Ti4CoSn (P4/mcc)

The starting structure is a guess, made by putting other elements into a structure that a learned potential had relaxed, and scaling its cell.

How was it computed?
We optimised the atoms and lattice with plane-wave r2SCAN in our DFT code, keeping the symmetry. We then ran the hybrid HSE06 (our DFT code) on the result. For comparison we relaxed it with PBEsol (our DFT code) and the machine-learned potential PET-OMat-S.

Computing times, on virtual CPUs of a shared AMD EPYC server
Method | k-points | One run
r2SCAN (our DFT code) | 5×5×6 | 59 s on 1 CPU
r2SCAN (VASP) | 5×5×6 | not given
PBEsol (our DFT code) | 5×5×6 | 24 s on 1 CPU
r2SCAN+rVV10 (our DFT code) | 5×5×6 | 50 s on 1 CPU
mTASK (VASP) | 5×5×6 | not given
HSE06 (our DFT code) | 5×5×6 | 81 s on 6 CPUs
PET-OMat-S | n/a | under 1 s on 1 CPU
One run is the wall time to compute the 12-atom cell from scratch, at fixed geometry with those k-points, plus any analysis of its bands, orbitals and charges, which differs between methods.

The properties listed below are for a state with no moment on Co. HSE06 tends to make a metal's bands too wide and its moments too large, so a GGA is often nearer to measurement. The density of states is a broadened average over interpolated bands, and can be 20% or more from the value at the Fermi level itself.

Where are the atoms?
data_Ti4CoSn
_symmetry_space_group_name_H-M 'P4/mcc'
_symmetry_Int_Tables_number 124
_cell_length_a 6.211
_cell_length_b 6.211
_cell_length_c 5.308
_cell_angle_alpha 90
_cell_angle_beta 90
_cell_angle_gamma 90
loop_
_atom_site_label
_atom_site_fract_x
_atom_site_fract_y
_atom_site_fract_z
Ti1 0.1331 0.3159 0
Co1 0 0 0.25
Sn1 0.5 0.5 0.25

What is known of its stability?
At 0 K, PBEsol finds no imaginary vibration at the zone centre.

What does the calculation predict?
Formation energy (eV/atom): r2SCAN gives −0.157, PBEsol gives −0.215, PET-OMat-S gives −0.182
Volume per atom (Å³): r2SCAN gives 17.07, PBEsol gives 16.63, PET-OMat-S gives 17.20
Bulk modulus (GPa): PBEsol gives 126, PET-OMat-S gives 108
Density of states within 0.4 eV of E_F (states/eV per atom): r2SCAN gives 1.20, HSE06 gives 0.85, PBEsol gives 1.31
Shear modulus (GPa): PBEsol gives 44, PET-OMat-S gives 35
Debye temperature from elasticity (K): PBEsol gives 349, PET-OMat-S gives 315

It has no band gap in r2SCAN, and the states at the Fermi level are mainly Ti d. It has none in HSE06 either.